Relaxed structures from a DFT study of Co on Al's site at the 1/2⟨110⟩ edge dislocation in Al (Fm-3m)

They can include metastable forms and reference structures, such as a clean host or a free molecule. Learned potentials proposed many of the starting structures, and made any amorphous part.

The defect in the dipole's cell (Al743Co), relaxed in PBEsol with the first 502 atoms held:
744
Lattice="44.2214 0 0 0.0733 27.8419 2.4589 0 0 9.8355" pbc="T T T"
Al 5.705 1.381 0.748
Al 17.616 1.38 0.744
Al 8.663 1.494 0.717
Al 11.652 1.538 0.703
Al 14.649 1.497 0.713
Al 35.269 0.74 0.849
Al 29.39 0.795 0.841
Al 38.201 0.826 0.834
Al 26.454 0.918 0.82
Al 41.128 0.952 0.814
Al 23.516 1.069 0.798
Al 44.054 1.094 0.795
Al 2.763 1.239 0.775
Al 20.571 1.227 0.774
Al 29.549 7.71 0.784
Al 26.724 7.805 0.781
Al 23.913 7.932 0.781
Al 43.688 7.966 0.775
Al 2.254 8.104 0.787
Al 21.132 8.079 0.795
Al 18.395 8.247 0.841
Al 4.997 8.258 0.827
Al 32.329 0.727 0.852
Al 7.69 8.405 0.917
Al 15.707 8.394 0.939
Al 10.361 8.413 1.019
Al 13.035 8.398 1.031
Al 7.086 3.719 1.524
Al 16.238 3.718 1.517
Al 10.112 3.793 1.476
Al 13.195 3.79 1.47
Al 33.798 3.027 1.644
Al 27.994 3.139 1.628
Al 30.898 3.052 1.641
Al 36.697 3.073 1.636
Al 39.597 3.172 1.621
Al 25.085 3.265 1.61
Al 42.499 3.298 1.605
Al 1.188 3.435 1.587
Al 22.164 3.411 1.589
Al 4.118 3.578 1.564
Al 19.221 3.568 1.561
Al 25.406 10.202 1.598
Al 22.637 10.352 1.61
Al 3.505 10.539 1.625
Al 19.889 10.521 1.634
Al 22.864 17.443 1.628
Al 20.097 17.596 1.641
Al 6.101 17.719 1.649
Al 17.312 17.719 1.646
Al 8.904 17.8 1.65
Al 11.71 17.828 1.65
Al 14.514 17.8 1.649
Al 6.241 10.697 1.658
Al 17.155 10.689 1.668
Al 8.977 10.79 1.696
Al 11.7 10.8 1.716
Al 14.421 10.78 1.704
Al 11.655 6.036 2.095
Al 8.524 6.027 2.199
Al 14.783 6.018 2.173
Al 5.454 5.922 2.335
Al 17.883 5.912 2.322
Al 32.364 5.342 2.441
Al 29.497 5.393 2.436
Al 35.23 5.352 2.439
Al 38.097 5.42 2.431
Al 26.625 5.492 2.425
Al 40.967 5.527 2.42
Al 23.745 5.62 2.411
Al 43.842 5.652 2.407
Al 2.512 5.784 2.388
Al 20.845 5.761 2.386
Al 24.095 12.63 2.425
Al 21.346 12.799 2.448
Al 24.37 19.717 2.442
Al 1.468 26.739 2.443
Al 22.008 26.727 2.445
Al 4.394 26.88 2.424
Al 19.069 26.879 2.423
Al 7.321 27.003 2.404
Al 16.133 27.007 2.401
Al 4.802 12.976 2.467
Al 18.598 12.964 2.473
Al 7.563 13.094 2.491
Al 10.326 13.146 2.512
Al 13.083 13.143 2.515
Al 15.841 13.085 2.497
Al 21.592 19.866 2.459
Al 4.633 19.992 2.464
Al 18.784 19.995 2.46
Al 7.463 20.091 2.46
Al 10.297 20.148 2.455
Al 13.13 20.15 2.454
Al 15.961 20.096 2.456
Al 27.911 26.417 2.5
Al 24.955 26.569 2.469
Al 42.76 26.595 2.463
Al 22.045 1.147 3.245
Al 1.297 1.166 3.244
Al 4.233 1.311 3.221
Al 19.095 1.305 3.219
Al 7.181 1.444 3.191
Al 16.135 1.446 3.186
Al 10.153 1.526 3.166
Al 13.155 1.528 3.164
Al 28.135 7.753 3.241
Al 25.316 7.866 3.239
Al 0.865 8.034 3.237
Al 22.517 8.003 3.244
Al 33.799 0.723 3.311
Al 30.859 0.752 3.307
Al 36.736 0.776 3.302
Al 27.922 0.852 3.29
Al 39.665 0.886 3.283
Al 24.986 0.992 3.268
Al 42.591 1.023 3.263
Al 3.632 8.179 3.261
Al 19.757 8.16 3.271
Al 6.349 8.34 3.325
Al 17.047 8.333 3.343
Al 22.78 15.08 3.26
Al 20.027 15.244 3.281
Al 6.145 15.385 3.292
Al 17.263 15.379 3.293
Al 8.927 15.467 3.3
Al 11.709 15.494 3.305
Al 14.488 15.464 3.302
Al 26.151 21.96 3.344
Al 23.22 22.108 3.301
Al 3.112 22.243 3.283
Al 20.329 22.245 3.282
Al 5.983 22.359 3.272
Al 8.851 22.444 3.263
Al 14.583 22.448 3.261
Al 17.453 22.364 3.269
Al 11.717 22.477 3.258
Al 9.027 8.428 3.433
Al 11.697 8.394 3.499
Al 14.37 8.41 3.452
Al 11.652 3.796 3.923
Al 2.65 3.506 4.036
Al 20.697 3.488 4.035
Al 17.735 3.647 4
Al 5.596 3.651 4.005
Al 8.59 3.769 3.958
Al 14.726 3.768 3.95
Al 32.348 3.03 4.102
Al 35.247 3.042 4.1
Al 29.447 3.089 4.094
Al 38.147 3.118 4.088
Al 26.541 3.199 4.078
Al 41.047 3.233 4.072
Al 23.627 3.337 4.059
Al 43.952 3.366 4.055
Al 26.798 10.138 4.054
Al 24.019 10.274 4.062
Al 21.261 10.434 4.079
Al 2.13 10.458 4.072
Al 4.874 10.62 4.099
Al 18.521 10.609 4.109
Al 15.787 10.747 4.146
Al 7.609 10.757 4.136
Al 24.239 17.359 4.075
Al 21.483 17.522 4.095
Al 4.702 17.663 4.107
Al 18.706 17.662 4.103
Al 7.502 17.765 4.108
Al 10.307 17.821 4.109
Al 13.113 17.821 4.108
Al 15.914 17.766 4.107
Al 24.828 24.307 4.126
Al 1.567 24.467 4.101
Al 21.895 24.46 4.102
Al 4.472 24.598 4.084
Al 18.979 24.6 4.082
Al 7.372 24.71 4.068
Al 16.072 24.715 4.065
Al 10.271 24.779 4.057
Al 13.17 24.782 4.056
Al 10.341 10.801 4.169
Al 13.059 10.794 4.173
Al 10.096 6.039 4.586
Al 13.213 6.032 4.57
Al 6.968 5.985 4.738
Al 16.353 5.978 4.715
Al 19.376 5.836 4.822
Al 3.973 5.853 4.828
Al 11.724 27.094 4.846
Al 33.797 5.339 4.899
Al 28.062 5.438 4.89
Al 30.931 5.361 4.898
Al 36.663 5.38 4.894
Al 39.532 5.47 4.885
Al 25.187 5.554 4.878
Al 42.403 5.588 4.873
Al 1.063 5.718 4.858
Al 22.299 5.689 4.859
Al 25.473 12.552 4.875
Al 22.72 12.714 4.894
Al 3.424 12.899 4.914
Al 19.973 12.884 4.919
Al 6.181 13.042 4.938
Al 17.221 13.032 4.944
Al 22.986 19.793 4.912
Al 20.191 19.933 4.919
Al 6.047 20.046 4.921
Al 17.374 20.05 4.917
Al 8.88 20.126 4.916
Al 14.546 20.129 4.914
Al 11.713 20.156 4.913
Al 26.432 26.49 4.943
Al 23.481 26.648 4.915
Al 44.226 26.667 4.911
Al 2.931 26.811 4.892
Al 20.538 26.804 4.893
Al 5.857 26.946 4.872
Al 17.601 26.947 4.871
Al 8.787 27.05 4.854
Al 14.664 27.054 4.852
Al 8.945 13.128 4.961
Al 14.462 13.121 4.967
Al 11.705 13.151 4.976
Al 29.393 26.355 4.975
Al 8.663 1.494 5.635
Al 11.652 1.538 5.621
Al 14.649 1.497 5.631
Al 26.454 0.919 5.738
Al 41.128 0.952 5.732
Al 23.516 1.069 5.716
Al 44.054 1.094 5.713
Al 2.763 1.239 5.692
Al 20.571 1.227 5.692
Al 5.705 1.381 5.666
Al 17.616 1.38 5.662
Al 29.549 7.71 5.702
Al 26.724 7.805 5.698
Al 23.913 7.932 5.698
Al 43.688 7.966 5.693
Al 2.254 8.104 5.704
Al 21.132 8.079 5.712
Al 4.997 8.258 5.745
Al 24.154 14.994 5.707
Al 21.405 15.164 5.73
Al 4.758 15.325 5.746
Al 18.647 15.317 5.747
Al 21.772 22.178 5.749
Al 4.548 22.304 5.736
Al 18.89 22.308 5.734
Al 7.418 22.407 5.726
Al 16.018 22.412 5.723
Al 10.284 22.468 5.719
Al 13.15 22.47 5.718
Al 32.329 0.727 5.77
Al 35.269 0.74 5.767
Al 29.39 0.795 5.759
Al 38.201 0.826 5.752
Al 18.395 8.247 5.759
Al 7.69 8.405 5.835
Al 7.536 15.433 5.756
Al 15.876 15.428 5.757
Al 10.318 15.488 5.762
Al 13.099 15.486 5.763
Al 24.678 22.036 5.776
Al 10.361 8.413 5.937
Al 13.035 8.397 5.948
Al 15.707 8.394 5.856
Al 7.086 3.719 6.442
Al 16.238 3.718 6.435
Al 10.112 3.792 6.393
Al 13.195 3.789 6.388
Al 27.994 3.139 6.546
Al 39.597 3.172 6.539
Al 25.085 3.265 6.528
Al 42.499 3.298 6.522
Al 1.188 3.435 6.505
Al 22.164 3.411 6.507
Al 4.118 3.578 6.481
Al 19.221 3.568 6.479
Al 25.406 10.202 6.516
Al 22.637 10.352 6.528
Al 3.505 10.539 6.543
Al 22.864 17.443 6.545
Al 20.435 24.532 6.55
Al 5.922 24.658 6.534
Al 17.525 24.662 6.532
Al 8.822 24.752 6.52
Al 11.72 24.79 6.514
Al 14.621 24.756 6.518
Al 33.798 3.027 6.561
Al 30.898 3.052 6.558
Al 36.697 3.073 6.554
Al 19.889 10.521 6.552
Al 6.241 10.697 6.576
Al 17.155 10.689 6.586
Al 8.977 10.79 6.614
Al 11.7 10.8 6.634
Al 14.421 10.78 6.622
Al 20.097 17.596 6.559
Al 6.101 17.719 6.567
Al 17.312 17.719 6.564
Al 8.904 17.8 6.567
Al 11.71 17.828 6.567
Al 14.514 17.8 6.566
Al 26.307 24.227 6.601
Al 23.359 24.385 6.572
Al 3.02 24.534 6.551
Al 11.655 6.036 7.013
Al 8.525 6.027 7.116
Al 14.782 6.018 7.09
Al 17.883 5.912 7.24
Al 38.097 5.42 7.349
Al 26.625 5.492 7.343
Al 40.967 5.527 7.338
Al 23.745 5.62 7.328
Al 43.842 5.652 7.325
Al 2.512 5.784 7.306
Al 20.845 5.761 7.304
Al 5.454 5.922 7.253
Al 24.095 12.63 7.343
Al 4.394 26.88 7.342
Al 19.069 26.879 7.341
Al 7.321 27.003 7.321
Al 16.133 27.007 7.319
Al 10.255 27.081 7.307
Al 13.195 27.084 7.307
Al 32.364 5.342 7.358
Al 29.497 5.393 7.354
Al 35.23 5.352 7.356
Al 21.346 12.799 7.365
Al 4.802 12.976 7.385
Al 18.598 12.964 7.391
Al 7.563 13.094 7.408
Al 10.326 13.146 7.43
Al 13.083 13.143 7.433
Al 15.841 13.085 7.415
Al 24.37 19.717 7.36
Al 21.592 19.866 7.376
Al 4.633 19.992 7.382
Al 18.784 19.995 7.377
Al 7.463 20.091 7.377
Al 10.297 20.148 7.373
Al 13.13 20.15 7.372
Al 15.961 20.096 7.374
Al 27.911 26.417 7.418
Al 24.955 26.569 7.387
Al 42.76 26.595 7.38
Al 1.468 26.739 7.361
Al 22.008 26.727 7.363
Al 4.233 1.311 8.139
Al 19.095 1.305 8.136
Al 7.181 1.444 8.108
Al 16.135 1.446 8.104
Al 10.153 1.526 8.083
Al 13.154 1.528 8.081
Al 33.799 0.723 8.229
Al 30.859 0.752 8.224
Al 36.736 0.776 8.219
Al 27.922 0.852 8.207
Al 39.665 0.886 8.2
Al 24.986 0.992 8.185
Al 42.591 1.023 8.18
Al 22.045 1.147 8.163
Al 1.297 1.166 8.161
Al 28.135 7.753 8.158
Al 25.316 7.866 8.156
Al 0.865 8.034 8.155
Al 22.518 8.003 8.161
Al 3.632 8.179 8.178
Al 19.757 8.159 8.188
Al 6.349 8.34 8.242
Al 22.78 15.08 8.178
Al 20.027 15.244 8.198
Al 6.145 15.385 8.21
Al 17.263 15.379 8.211
Al 8.927 15.467 8.218
Al 11.709 15.494 8.223
Al 14.488 15.464 8.22
Al 23.22 22.108 8.219
Al 3.112 22.243 8.201
Al 20.329 22.245 8.2
Al 5.983 22.359 8.19
Al 8.851 22.444 8.18
Al 14.583 22.448 8.178
Al 17.453 22.364 8.187
Al 11.717 22.477 8.176
Al 17.047 8.334 8.26
Al 26.151 21.96 8.262
Al 9.026 8.428 8.35
Al 11.697 8.394 8.416
Al 14.37 8.41 8.369
Al 11.652 3.796 8.841
Al 17.735 3.647 8.917
Al 5.597 3.651 8.922
Al 8.59 3.769 8.875
Al 14.726 3.768 8.867
Al 32.348 3.03 9.02
Al 35.247 3.042 9.017
Al 29.447 3.089 9.011
Al 38.147 3.118 9.005
Al 26.541 3.199 8.996
Al 41.047 3.233 8.989
Al 23.627 3.337 8.976
Al 43.952 3.366 8.972
Al 2.649 3.506 8.953
Al 20.697 3.488 8.953
Al 26.798 10.138 8.971
Al 24.019 10.274 8.979
Al 21.261 10.434 8.996
Al 2.13 10.458 8.99
Al 4.874 10.62 9.017
Al 18.522 10.609 9.026
Al 24.239 17.359 8.993
Al 21.483 17.522 9.012
Al 4.702 17.663 9.024
Al 18.706 17.662 9.021
Al 7.502 17.765 9.025
Al 10.307 17.821 9.026
Al 13.113 17.821 9.025
Al 15.914 17.766 9.024
Al 24.828 24.307 9.044
Al 1.567 24.467 9.018
Al 21.895 24.46 9.019
Al 4.472 24.598 9.001
Al 18.979 24.6 8.999
Al 7.372 24.71 8.985
Al 16.072 24.715 8.983
Al 10.271 24.779 8.975
Al 13.17 24.782 8.974
Al 15.787 10.747 9.063
Al 7.609 10.757 9.053
Al 10.341 10.801 9.086
Al 13.059 10.794 9.09
Al 10.095 6.039 9.503
Al 13.213 6.032 9.488
Al 16.352 5.978 9.631
Al 19.376 5.836 9.739
Al 3.973 5.853 9.745
Al 6.968 5.985 9.654
Al 33.797 5.339 9.816
Al 28.062 5.438 9.807
Al 30.931 5.361 9.815
Al 36.663 5.38 9.811
Al 39.532 5.47 9.802
Al 25.187 5.554 9.795
Al 42.403 5.588 9.79
Al 1.063 5.718 9.775
Al 22.299 5.689 9.777
Al 25.473 12.552 9.792
Al 22.72 12.714 9.812
Al 3.424 12.899 9.832
Al 19.973 12.884 9.837
Al 22.986 19.793 9.829
Al 20.191 19.933 9.836
Al 6.047 20.046 9.838
Al 17.374 20.05 9.834
Al 8.88 20.126 9.833
Al 14.546 20.129 9.831
Al 11.713 20.156 9.83
Al 23.481 26.648 9.833
Al 44.226 26.667 9.828
Al 2.931 26.811 9.81
Al 20.538 26.804 9.81
Al 5.857 26.946 9.79
Al 17.601 26.948 9.788
Al 8.787 27.05 9.771
Al 11.724 27.094 9.764
Al 14.664 27.054 9.77
Al 6.181 13.042 9.855
Al 17.221 13.032 9.861
Al 8.945 13.128 9.878
Al 14.462 13.122 9.884
Al 11.705 13.151 9.893
Al 29.393 26.355 9.893
Al 26.432 26.49 9.86
Al 24.154 14.994 10.624
Al 21.405 15.164 10.648
Al 7.418 22.407 10.643
Al 16.018 22.412 10.64
Al 10.284 22.468 10.636
Al 13.15 22.47 10.635
Al 4.758 15.325 10.664
Al 18.647 15.317 10.664
Al 7.536 15.433 10.673
Al 15.876 15.428 10.674
Al 10.318 15.488 10.68
Al 13.099 15.486 10.681
Al 24.677 22.036 10.693
Al 21.772 22.178 10.667
Al 4.548 22.304 10.654
Al 18.89 22.308 10.651
Al 17.525 24.662 11.449
Al 8.822 24.751 11.437
Al 11.72 24.79 11.431
Al 14.621 24.756 11.435
Al 26.307 24.227 11.519
Al 23.359 24.385 11.489
Al 3.02 24.534 11.468
Al 20.435 24.532 11.468
Al 5.922 24.658 11.452
Al 10.255 27.081 12.225
Al 13.195 27.084 12.224
Al 32.383 7.667 0.786
Al 35.217 7.674 0.786
Al 38.045 7.737 0.781
Al 40.873 7.843 0.776
Al 31.111 17.025 1.535
Al 33.891 16.989 1.53
Al 30.995 10.009 1.591
Al 33.804 9.995 1.593
Al 36.603 10.047 1.593
Al 28.195 10.084 1.593
Al 39.399 10.121 1.595
Al 42.195 10.236 1.595
Al 0.75 10.382 1.605
Co 36.512 16.946 1.59
Al 28.36 17.11 1.569
Al 39.147 17.12 1.585
Al 25.616 17.273 1.603
Al 41.954 17.3 1.623
Al 0.51 17.455 1.639
Al 3.3 17.599 1.646
Al 35.158 19.278 2.225
Al 32.492 19.396 2.193
Al 37.759 19.315 2.32
Al 29.805 19.409 2.289
Al 32.406 12.323 2.396
Al 29.629 12.378 2.4
Al 35.193 12.37 2.397
Al 37.964 12.438 2.407
Al 26.856 12.484 2.41
Al 40.746 12.508 2.418
Al 43.508 12.662 2.429
Al 2.045 12.821 2.446
Al 27.11 19.547 2.392
Al 40.457 19.567 2.417
Al 43.231 19.728 2.46
Al 1.809 19.865 2.466
Al 30.885 26.305 2.529
Al 33.887 26.269 2.533
Al 36.864 26.331 2.517
Al 39.815 26.445 2.487
Al 30.965 7.681 3.244
Al 33.798 7.661 3.246
Al 36.631 7.698 3.24
Al 39.463 7.784 3.237
Al 42.283 7.902 3.233
Al 33.781 14.644 3.199
Al 31.039 14.683 3.195
Al 28.284 14.772 3.212
Al 36.556 14.777 3.157
Al 39.336 14.777 3.242
Al 25.529 14.912 3.235
Al 42.075 14.939 3.256
Al 0.605 15.103 3.268
Al 3.369 15.256 3.282
Al 41.549 21.969 3.32
Al 0.233 22.112 3.296
Al 38.571 21.807 3.376
Al 35.473 21.733 3.52
Al 29.189 21.821 3.455
Al 32.35 21.764 3.582
Al 35.195 17.015 3.908
Al 35.202 10.004 4.048
Al 38.003 10.068 4.049
Al 32.47 17 3.978
Al 29.728 17.058 4.01
Al 37.847 17.066 3.957
Al 26.986 17.187 4.045
Al 29.594 10.04 4.051
Al 32.397 9.995 4.051
Al 40.801 10.173 4.054
Al 43.586 10.307 4.06
Al 40.584 17.207 4.057
Al 43.351 17.38 4.092
Al 1.906 17.529 4.101
Al 39.921 24.167 4.139
Al 42.87 24.322 4.118
Al 30.815 24.031 4.209
Al 33.909 23.999 4.227
Al 36.942 24.04 4.187
Al 27.794 24.15 4.161
Al 31.143 19.39 4.689
Al 33.813 19.391 4.653
Al 36.465 19.385 4.771
Al 28.458 19.464 4.805
Al 39.123 19.476 4.844
Al 31.015 12.344 4.858
Al 33.798 12.322 4.861
Al 28.24 12.424 4.863
Al 36.578 12.37 4.856
Al 39.357 12.449 4.876
Al 42.129 12.582 4.884
Al 0.668 12.74 4.896
Al 25.747 19.633 4.881
Al 41.848 19.647 4.899
Al 0.411 19.799 4.924
Al 3.22 19.931 4.924
Al 41.289 26.519 4.931
Al 32.385 26.274 4.991
Al 35.38 26.288 4.988
Al 38.342 26.38 4.958
Al 35.18 14.691 5.622
Al 37.935 14.752 5.648
Al 32.382 7.664 5.705
Al 35.216 7.675 5.702
Al 38.047 7.739 5.698
Al 40.874 7.841 5.694
Al 29.663 14.721 5.663
Al 32.419 14.666 5.654
Al 26.904 14.835 5.681
Al 40.696 14.863 5.709
Al 43.449 15.021 5.722
Al 1.989 15.179 5.734
Al 1.674 22.178 5.748
Al 27.649 21.885 5.846
Al 40.078 21.901 5.796
Al 43.009 22.042 5.764
Al 37.044 21.788 5.922
Al 30.772 21.782 5.989
Al 33.901 21.757 6.045
Al 33.81 17.007 6.442
Al 30.996 10.012 6.511
Al 33.8 9.99 6.512
Al 36.603 10.034 6.509
Al 28.196 10.086 6.512
Al 39.402 10.113 6.514
Al 42.194 10.24 6.516
Al 0.749 10.383 6.524
Al 31.089 17.03 6.456
Al 36.52 17.032 6.466
Al 28.35 17.111 6.487
Al 39.237 17.138 6.519
Al 25.613 17.273 6.521
Al 41.98 17.3 6.541
Al 0.522 17.455 6.557
Al 3.302 17.599 6.564
Al 29.295 24.08 6.642
Al 38.444 24.11 6.621
Al 41.403 24.252 6.584
Al 0.11 24.396 6.566
Al 32.352 24.013 6.684
Al 35.433 24.008 6.677
Al 32.462 19.419 7.12
Al 29.793 19.412 7.208
Al 35.127 19.362 7.173
Al 32.409 12.332 7.316
Al 35.188 12.339 7.318
Al 29.628 12.383 7.319
Al 37.968 12.401 7.327
Al 26.856 12.483 7.327
Al 40.741 12.52 7.338
Al 43.508 12.666 7.348
Al 37.789 19.409 7.293
Al 27.104 19.546 7.31
Al 40.488 19.582 7.342
Al 2.045 12.821 7.363
Al 43.241 19.729 7.376
Al 1.815 19.866 7.385
Al 30.883 26.306 7.443
Al 36.863 26.326 7.435
Al 39.819 26.45 7.403
Al 33.885 26.27 7.452
Al 31.058 14.695 8.118
Al 33.818 14.674 8.12
Al 36.557 14.694 8.095
Al 28.286 14.77 8.129
Al 30.966 7.682 8.162
Al 33.799 7.665 8.164
Al 36.631 7.702 8.159
Al 39.461 7.788 8.156
Al 42.283 7.903 8.152
Al 39.296 14.805 8.164
Al 25.53 14.911 8.154
Al 42.056 14.95 8.178
Al 0.603 15.101 8.186
Al 3.369 15.255 8.201
Al 41.556 21.982 8.234
Al 0.234 22.113 8.215
Al 38.589 21.847 8.301
Al 29.187 21.826 8.371
Al 35.48 21.746 8.469
Al 32.334 21.779 8.509
Al 32.475 17.027 8.915
Al 29.729 17.056 8.928
Al 29.595 10.044 8.97
Al 32.399 10 8.971
Al 35.205 10.009 8.971
Al 37.999 10.073 8.973
Al 40.797 10.18 8.974
Al 43.584 10.311 8.977
Al 35.193 16.999 8.991
Al 37.842 17.064 9.036
Al 26.986 17.185 8.964
Al 40.581 17.229 8.997
Al 43.349 17.377 9.009
Al 1.906 17.528 9.022
Al 42.873 24.327 9.034
Al 30.81 24.038 9.125
Al 33.901 24.004 9.148
Al 36.947 24.043 9.111
Al 27.794 24.151 9.08
Al 39.932 24.183 9.064
Al 31.131 19.405 9.613
Al 33.798 19.43 9.57
Al 36.461 19.29 9.718
Al 28.456 19.462 9.723
Al 33.803 12.333 9.777
Al 28.241 12.425 9.781
Al 31.02 12.351 9.774
Al 36.577 12.402 9.79
Al 39.349 12.464 9.795
Al 42.123 12.591 9.8
Al 0.667 12.741 9.814
Al 39.135 19.524 9.767
Al 25.746 19.633 9.8
Al 41.854 19.659 9.823
Al 0.41 19.796 9.842
Al 3.22 19.93 9.843
Al 32.38 26.276 9.911
Al 35.379 26.293 9.907
Al 38.345 26.384 9.879
Al 41.292 26.522 9.851
Al 29.671 14.722 10.576
Al 32.448 14.677 10.571
Al 35.215 14.746 10.598
Al 26.908 14.835 10.6
Al 37.898 14.815 10.622
Al 40.669 14.872 10.627
Al 43.441 15.022 10.636
Al 1.984 15.179 10.653
Al 40.088 21.917 10.724
Al 43.008 22.046 10.682
Al 1.674 22.177 10.666
Al 37.047 21.733 10.836
Al 27.65 21.885 10.763
Al 30.763 21.79 10.913
Al 33.909 21.76 10.975
Al 38.433 24.097 11.541
Al 41.407 24.255 11.509
Al 0.112 24.396 11.486
Al 32.354 24.01 11.603
Al 35.445 24.004 11.587
Al 29.296 24.081 11.562
